Relaxed point defects in AsS (P21/c)

Each is one defect in a periodic cell, named by the atoms that it adds and removes. Nearby atoms may have rearranged, and its site needn't be the most stable one. Unless it was free, the lattice is the bulk crystal's, which may come from another functional.

W in place of one As atom (As31S32W, charge -1), loosely relaxed in r2SCAN+rVV10:
64
Lattice="-3.9226 0 8.9225 -9.2777 0 -8.9596 0 -13.5751 0" pbc="T T T"
S -7.71 -7.163 -6.384
As -6.409 -11.838 -6.124
S -9.992 -10.509 -5.968
As -9.8 -7.171 -5.568
S -7.913 -3.964 -5.466
S -9.785 -0.089 -5.535
As -9.966 -4.637 -4.854
W -10.905 -11.936 -4.392
As -5.801 -8.951 -4.055
As -5.472 -1.765 -3.756
S -7.852 -9.624 -3.497
As -6.001 -6.454 -3.339
S -11.172 -9.916 -3.073
As -9.576 -1.718 -3.103
S -6.169 -13.357 -2.971
S -8.091 -6.474 -2.544
S -9.869 -13.049 -2.386
S -4.807 -9.812 -2.237
S -6.336 -2.976 -2.08
S -3.032 -13.214 -1.931
As -8.179 -8.514 -1.578
S -11.591 -6.97 -1.548
As -11.884 -13.15 -1.324
S -5.016 -6.64 -1.324
As -5.064 -13.212 -0.979
S -3.21 -2.844 -1.035
S -9.851 -2.587 -1.036
As -12.384 -8.963 -0.932
As -5.78 -8.633 -0.602
As -11.966 -2.011 -0.521
As -5.207 -2.133 -0.313
As -7.968 -11.369 0.29
As -0.719 -5.018 0.642
As -7.451 -4.835 0.671
As -1.16 -11.324 0.854
S -10.025 -10.706 0.889
As -8.099 -0.291 1.037
S -3.297 -10.807 1.085
As -1.342 -0.298 1.276
S -1.489 -7.008 1.372
S -8.18 -6.832 1.403
As -5.017 -4.927 1.54
As -11.53 -5.135 1.56
S -3.478 -0.413 1.779
S -10.205 -0.291 1.832
S -6.963 -10.498 2.086
S -1.687 -3.81 2.273
S -8.361 -3.668 2.358
S -5.075 -6.971 2.502
S -7.114 -0.074 3.029
As -3.71 -11.957 3.062
As -7.125 -7.011 3.391
S -5.267 -3.817 3.477
As -7.907 -11.668 3.749
As -7.282 -4.522 4.135
As -3.343 -8.908 4.468
As -2.601 -1.946 4.919
S -5.272 -9.707 5.296
S -3.454 -13.34 5.492
As -3.41 -6.519 5.486
As -6.939 -1.656 5.997
S -5.453 -6.577 6.415
S -3.654 -2.946 6.633
As -5.49 -8.667 7.289

W in place of one As atom (As31S32W, charge -3), loosely relaxed in r2SCAN+rVV10:
64
Lattice="-3.9226 0 8.9225 -9.2777 0 -8.9596 0 -13.5751 0" pbc="T T T"
As -7.628 -5.133 -7.014
S -9.643 -10.472 -6.815
S -7.684 -7.27 -6.326
As -6.301 -11.814 -6.051
S -9.737 -0.093 -6.055
As -9.799 -7.244 -5.35
As -10.536 -11.745 -5.194
S -7.891 -4.178 -5.008
As -6.01 -8.969 -4.163
W -9.997 -5.046 -3.992
As -5.313 -1.832 -3.931
As -9.999 -2.479 -3.803
As -6.205 -6.458 -3.638
S -8.039 -9.697 -3.541
S -6.201 -13.451 -3.236
S -8.371 -6.297 -2.658
S -11.585 -9.88 -2.289
S -5 -9.76 -2.299
S -6.292 -3.018 -2.3
S -3.165 -13.13 -1.973
S -9.8 -3.566 -1.827
As -8.435 -8.473 -1.715
S -5.269 -6.558 -1.56
S -9.304 -13.496 -1.466
As -5.276 -13.206 -1.21
S -11.565 -6.805 -0.956
S -3.263 -2.72 -0.99
As -11.406 -0.129 -0.88
As -6.052 -8.517 -0.745
As -12.638 -8.705 -0.632
As -11.62 -2.71 -0.608
As -5.352 -2.125 -0.476
As -8.003 -11.339 0.266
As -1.378 -11.254 0.317
As -7.247 -4.825 0.528
S -10.053 -10.709 0.936
As -8.083 -0.212 0.915
As -1.459 -0.2 0.908
S -3.434 -10.658 0.988
As -0.793 -4.949 1.08
S -8.092 -6.78 1.264
S -1.473 -7.036 1.54
As -4.844 -5.016 1.505
S -3.532 -0.28 1.79
S -10.067 -0.309 1.986
S -6.953 -10.379 2.065
S -8.222 -3.622 2.16
S -4.995 -7.028 2.484
As -3.68 -11.877 2.86
S -1.661 -3.989 2.898
S -6.998 -13.568 3.127
As -7.098 -6.996 3.273
S -5.179 -3.86 3.394
As -7.792 -11.598 3.754
As -7.233 -4.502 3.981
As -3.049 -8.775 4.867
As -3.153 -1.883 5.083
S -5.227 -9.268 5.254
As -2.676 -6.303 5.813
As -6.884 -1.587 5.996
S -3.189 -13.431 6.069
S -5.114 -6.088 6.409
S -3.914 -3.05 6.851
As -5.598 -8.075 7.149

W in place of one As atom (As31S32W, charge -2, atomic moments summing to 0.8 μB), loosely relaxed in r2SCAN+rVV10:
64
Lattice="-3.9226 0 8.9225 -9.2777 0 -8.9596 0 -13.5751 0" pbc="T T T"
As -7.625 -5.158 -7.352
S -7.716 -7.211 -6.423
S -9.729 -10.597 -6.054
As -6.467 -11.931 -6.036
As -9.808 -7.26 -5.604
S -9.912 -0.139 -5.585
S -7.93 -4.02 -5.431
As -9.987 -4.716 -4.82
W -11.01 -11.917 -4.426
As -5.819 -8.962 -4.042
As -5.438 -1.752 -3.717
S -7.864 -9.642 -3.478
As -6.019 -6.465 -3.33
S -11.131 -9.963 -3.085
As -9.535 -1.701 -3.121
S -6.128 -13.354 -2.924
As -2.981 -1.638 -2.878
S -8.107 -6.493 -2.535
S -9.853 -12.992 -2.442
S -4.819 -9.824 -2.227
S -6.293 -2.978 -2.047
S -2.999 -13.198 -1.883
As -8.198 -8.533 -1.56
S -11.614 -6.938 -1.564
As -11.86 -13.15 -1.377
S -5.032 -6.65 -1.315
S -3.173 -2.843 -1.001
S -9.781 -2.533 -1.036
As -5.022 -13.218 -0.896
As -12.465 -8.898 -0.877
As -5.791 -8.646 -0.593
As -11.909 -2.001 -0.513
As -5.171 -2.131 -0.268
As -8.112 -11.363 0.313
As -0.729 -5.033 0.656
As -7.464 -4.841 0.683
As -1.112 -11.258 0.861
S -10.179 -10.787 0.964
S -3.254 -10.685 1.023
As -8.107 -0.29 1.068
As -1.408 -0.273 1.241
S -1.502 -7.034 1.349
S -8.174 -6.838 1.426
As -5.024 -4.912 1.543
S -3.566 -0.304 1.708
S -10.194 -0.372 1.902
S -7.084 -10.457 2.078
S -1.695 -3.853 2.313
S -8.376 -3.67 2.366
S -5.063 -6.953 2.514
As -3.738 -11.77 3.001
S -7.088 -0.037 3.038
As -7.108 -6.998 3.417
S -5.277 -3.793 3.474
As -7.94 -11.657 3.766
As -7.285 -4.509 4.145
As -3.288 -8.981 4.461
As -2.528 -2.021 4.918
S -5.261 -9.7 5.28
As -3.394 -6.5 5.449
S -3.439 -13.396 5.46
S -5.449 -6.525 6.364
S -3.584 -2.993 6.674
As -5.513 -8.617 7.249

W in place of one As atom (As31S32W, atomic moments summing to 0.8 μB), loosely relaxed in r2SCAN+rVV10:
64
Lattice="-3.9226 0 8.9225 -9.2777 0 -8.9596 0 -13.5751 0" pbc="T T T"
S -7.674 -7.186 -6.4
S -10.048 -10.568 -5.895
As -9.757 -7.189 -5.564
S -7.873 -3.989 -5.499
S -9.793 -0.174 -5.478
As -9.911 -4.67 -4.87
W -10.874 -12.022 -4.328
As -5.796 -8.953 -4.068
As -5.408 -1.766 -3.782
S -7.847 -9.628 -3.496
As -5.987 -6.455 -3.355
S -11.372 -9.941 -3.112
S -6.156 -13.356 -3.035
As -9.542 -1.802 -3.034
S -8.079 -6.468 -2.563
S -9.807 -13.111 -2.358
S -4.807 -9.807 -2.244
S -6.309 -2.966 -2.115
S -3.037 -13.183 -1.912
As -8.175 -8.502 -1.59
S -11.551 -6.996 -1.607
S -5.008 -6.632 -1.336
As -11.8 -13.2 -1.247
As -12.312 -9.02 -1.066
As -5.101 -13.181 -1.039
S -3.218 -2.793 -0.982
S -9.807 -2.647 -0.97
As -5.779 -8.62 -0.611
As -11.918 -2.08 -0.437
As -5.245 -2.1 -0.329
As -7.881 -11.35 0.276
As -0.719 -5.055 0.639
As -7.425 -4.8 0.629
S -9.943 -10.649 0.823
As -1.166 -11.384 0.913
As -8.069 -0.268 1.009
S -3.31 -10.854 1.133
As -1.33 -0.316 1.335
S -1.467 -7.049 1.378
S -8.184 -6.793 1.35
As -11.509 -5.164 1.529
As -5.008 -4.902 1.534
S -10.194 -0.234 1.755
S -3.481 -0.444 1.919
S -6.918 -10.488 2.096
S -1.669 -3.851 2.277
S -8.353 -3.63 2.304
S -5.099 -6.953 2.476
As -10.32 -11.775 2.719
S -7.143 -0.07 3.03
As -3.75 -12.038 3.055
As -7.162 -6.982 3.346
S -5.274 -3.801 3.476
As -7.923 -11.65 3.73
As -7.307 -4.493 4.094
As -3.409 -8.804 4.361
As -2.599 -2.032 5.018
S -5.333 -9.639 5.161
As -3.417 -6.494 5.462
S -3.433 -13.476 5.633
As -6.9 -1.635 6.037
S -5.437 -6.58 6.425
S -3.625 -3.037 6.742
As -5.475 -8.7 7.202

W in place of one As atom (As31S32W, charge +1, atomic moments summing to 1.6 μB), relaxed in r2SCAN+rVV10:
64
Lattice="-3.9226 0 8.9225 -9.2777 0 -8.9596 0 -13.5751 0" pbc="T T T"
S -7.679 -7.186 -6.391
S -10.018 -10.587 -5.909
As -9.757 -7.153 -5.554
S -7.842 -3.981 -5.525
S -9.778 -0.225 -5.544
As -9.885 -4.624 -4.893
W -10.869 -12.062 -4.393
As -5.796 -8.95 -4.074
As -5.381 -1.768 -3.786
S -7.851 -9.624 -3.501
As -5.984 -6.451 -3.359
S -11.368 -9.909 -3.067
S -6.144 -13.358 -3.042
As -9.536 -1.791 -3.031
As -2.966 -1.635 -2.852
S -8.078 -6.46 -2.568
S -9.779 -13.121 -2.325
S -4.813 -9.809 -2.249
S -6.31 -2.974 -2.139
S -3.041 -13.18 -1.868
As -8.18 -8.493 -1.595
S -11.547 -6.998 -1.594
S -5.005 -6.633 -1.342
As -11.793 -13.199 -1.236
As -12.308 -9.02 -1.069
As -5.127 -13.191 -1.034
S -3.234 -2.798 -0.956
S -9.785 -2.642 -0.98
As -5.787 -8.617 -0.619
As -11.885 -2.079 -0.432
As -5.277 -2.117 -0.335
As -7.854 -11.345 0.279
As -0.707 -5.056 0.624
As -7.389 -4.814 0.639
S -9.923 -10.641 0.801
As -1.26 -11.341 0.911
As -8.048 -0.262 1.007
S -3.388 -10.817 1.165
As -1.406 -0.312 1.314
S -1.478 -7.028 1.391
S -8.177 -6.799 1.355
As -11.492 -5.178 1.517
As -4.979 -4.941 1.561
S -10.183 -0.228 1.727
S -3.541 -0.443 1.95
S -6.913 -10.484 2.111
S -1.643 -3.824 2.248
S -8.325 -3.631 2.301
S -5.106 -6.993 2.501
As -10.321 -11.766 2.691
S -7.152 -0.067 3.042
As -3.807 -12.04 3.061
As -7.178 -6.988 3.358
S -5.257 -3.832 3.497
As -7.938 -11.646 3.735
As -7.305 -4.498 4.103
As -3.404 -8.803 4.354
As -2.615 -2.037 5.029
S -5.321 -9.654 5.144
As -3.412 -6.49 5.474
S -3.434 -13.478 5.638
S -5.436 -6.587 6.421
S -3.617 -3.03 6.758
As -5.486 -8.707 7.176

W in place of one As atom (As31S32W, charge +2, atomic moments summing to 0.8 μB), loosely relaxed in r2SCAN+rVV10:
64
Lattice="-3.9226 0 8.9225 -9.2777 0 -8.9596 0 -13.5751 0" pbc="T T T"
S -7.678 -7.197 -6.369
S -10.022 -10.578 -5.884
As -9.755 -7.155 -5.534
S -7.826 -3.982 -5.516
S -9.872 -0.202 -5.504
As -9.872 -4.612 -4.889
W -10.829 -12.041 -4.334
As -5.808 -8.955 -4.079
As -5.349 -1.768 -3.778
S -7.858 -9.638 -3.476
As -5.986 -6.457 -3.361
S -11.607 -10.06 -3.163
S -6.121 -13.358 -3.037
As -9.492 -1.812 -3.006
As -2.939 -1.632 -2.826
S -8.076 -6.464 -2.562
S -9.763 -13.117 -2.318
S -4.807 -9.806 -2.26
S -6.284 -2.977 -2.135
S -3.026 -13.171 -1.847
S -11.493 -7.06 -1.715
As -8.17 -8.494 -1.578
S -4.996 -6.63 -1.346
As -11.767 -13.231 -1.206
As -12.31 -9.018 -1.107
As -5.12 -13.189 -1.027
S -9.747 -2.66 -0.968
S -3.216 -2.79 -0.928
As -5.769 -8.613 -0.62
As -11.858 -2.12 -0.429
As -5.268 -2.118 -0.326
As -7.823 -11.333 0.274
As -0.698 -5.063 0.636
As -7.368 -4.801 0.632
S -9.892 -10.62 0.79
As -1.268 -11.298 0.92
As -8.027 -0.251 0.99
S -3.387 -10.784 1.19
S -8.207 -6.775 1.335
As -1.425 -0.266 1.292
S -1.478 -7.032 1.409
As -11.48 -5.192 1.535
As -4.967 -4.972 1.573
S -10.174 -0.219 1.686
S -3.543 -0.409 1.98
S -6.891 -10.49 2.121
S -1.629 -3.818 2.251
S -8.298 -3.607 2.288
S -5.165 -7.045 2.481
As -10.313 -11.759 2.663
S -7.153 -0.076 3.037
As -3.798 -12.02 3.085
As -7.241 -6.986 3.345
S -5.24 -3.879 3.516
As -7.938 -11.656 3.733
As -7.313 -4.496 4.097
As -3.55 -8.738 4.254
S -5.425 -9.575 5.127
As -2.574 -2.084 5.05
As -3.438 -6.468 5.424
S -3.392 -13.525 5.649
S -5.427 -6.528 6.443
S -3.586 -3.082 6.763
As -5.505 -8.644 7.184
